Relaxed surfaces of Hf4S3Se (P-6m2)

Miller indices refer to the conventional cell with roughly a = 6.8 Å, c = 3.5 Å. A slab's termination, or an adsorbate's site, needn't be the most stable one. Unless it was free, the lattice is the bulk crystal's, which may come from another functional.

A (10-10) slab (12 Hf, 9 S and 3 Se atoms), relaxed in r2SCAN with the first 8 atoms held:
24
Lattice="3.475 0 0 0 6.8553 0 0 0 30.8372" pbc="T T F"
S 0 0 13.437
Se 0 3.428 13.442
Hf 1.738 1.66 14.463
Hf 1.738 5.195 14.463
S 0 1.719 16.414
S 0 5.137 16.414
Hf 1.738 0 17.338
Hf 1.738 3.428 17.4
Se 0 0 7.341
S 0 3.428 7.535
Hf 1.738 1.741 8.531
Hf 1.738 5.114 8.531
S 0 1.703 10.471
S 0 5.152 10.471
Hf 1.738 3.428 11.394
Hf 1.738 0 11.453
Se 0 0 19.381
S 0 3.428 19.375
Hf 1.738 1.772 20.43
Hf 1.738 5.083 20.43
S 0 1.725 22.363
S 0 5.13 22.363
Hf 1.738 0 23.259
Hf 1.738 3.428 23.313

A (10-11) slab (16 Hf, 12 S and 4 Se atoms), relaxed in r2SCAN with the first 12 atoms held:
32
Lattice="6.8553 0 0 3.4276 6.8791 0 0 0 26.4821" pbc="T T F"
S 3.428 3.516 11.48
Se 6.855 3.511 11.483
Hf 3.428 6.096 11.983
Hf 6.855 6.15 11.952
S 1.709 0.947 12.984
S 5.146 0.947 12.984
Hf 1.768 3.508 13.498
Hf 5.088 3.508 13.498
S 3.428 5.271 14.479
Se 6.855 5.266 14.482
Hf 3.428 1.026 14.951
Hf 6.855 0.973 14.982
Hf 5.222 6.626 7.659
Hf 8.489 6.626 7.659
Se 6.855 1.791 8.277
S 3.428 1.762 8.447
Hf 6.855 4.457 8.935
Hf 3.428 4.417 8.969
S 5.136 6.09 10.061
S 8.575 6.09 10.061
Hf 1.75 1.754 10.436
Hf 5.105 1.754 10.436
S 1.708 2.709 15.902
S 5.147 2.709 15.902
Hf 5.101 5.285 16.557
Hf 8.61 5.285 16.557
S 6.855 0.151 17.452
Se 3.428 0.168 17.607
Hf 6.855 2.747 17.819
Hf 3.428 2.829 17.827
S 5.163 4.071 18.993
S 8.547 4.071 18.993

A (11-20) slab (12 Hf, 9 S and 3 Se atoms), relaxed in r2SCAN:
24
Lattice="3.475 0 0 0 11.8737 0 0 0 25.2927" pbc="T T F"
S 0 8.771 7.48
Hf 1.738 6.929 7.837
Se 0 0.069 8.993
Hf 1.738 4.084 9.223
Hf 1.738 9.827 9.21
S 0 5.942 9.383
Hf 1.738 0.938 10.912
S 0 2.934 10.879
Hf 1.738 7 10.949
S 0 8.959 10.949
S 0 0.025 12.646
Hf 1.738 3.839 12.646
Se 0 5.892 12.646
Hf 1.738 9.951 12.646
Hf 1.738 7 14.343
S 0 8.959 14.344
Hf 1.738 0.938 14.38
S 0 2.934 14.413
S 0 5.942 15.909
Hf 1.738 4.084 16.07
Hf 1.738 9.827 16.082
Se 0 0.069 16.3
Hf 1.738 6.929 17.456
S 0 8.771 17.813

A (20-21) slab (20 Hf, 15 S and 5 Se atoms), relaxed in r2SCAN with the first 8 atoms held:
40
Lattice="6.8553 0 0 3.4276 9.1405 0 0 0 24.4537" pbc="T T F"
Hf 3.428 4.075 12.014
Hf 6.855 4.035 12.061
Hf 5.088 8.585 12.085
Hf 8.623 8.585 12.085
Se 3.428 1.428 12.437
S 6.855 1.432 12.433
S 5.146 5.997 12.44
S 8.564 5.997 12.44
Se 6.855 5.235 7.639
Hf 6.855 7.892 7.603
Hf 1.862 3.213 7.72
Hf 4.993 3.213 7.72
Hf 3.428 7.835 7.722
S 1.708 0.682 7.811
S 5.147 0.682 7.811
S 3.428 5.282 7.846
Hf 3.428 1.426 9.732
Hf 6.855 1.378 9.765
Hf 5.103 5.917 9.772
Hf 8.608 5.917 9.772
S 1.71 3.357 10.215
S 5.146 3.357 10.215
S 3.428 7.927 10.213
Se 6.855 7.91 10.19
Hf 6.855 6.686 14.338
Hf 1.656 2.086 14.366
Hf 5.199 2.086 14.366
Hf 3.428 6.71 14.353
Se 3.428 4.085 14.709
S 6.855 4.097 14.654
S 5.135 8.662 14.693
S 8.575 8.662 14.693
Hf 3.428 0.304 16.424
Hf 6.855 0.297 16.454
Hf 5.263 4.85 16.483
Hf 8.448 4.85 16.483
S 1.698 2.127 16.982
S 5.157 2.127 16.982
S 6.855 6.755 16.952
Se 3.428 6.704 17.158
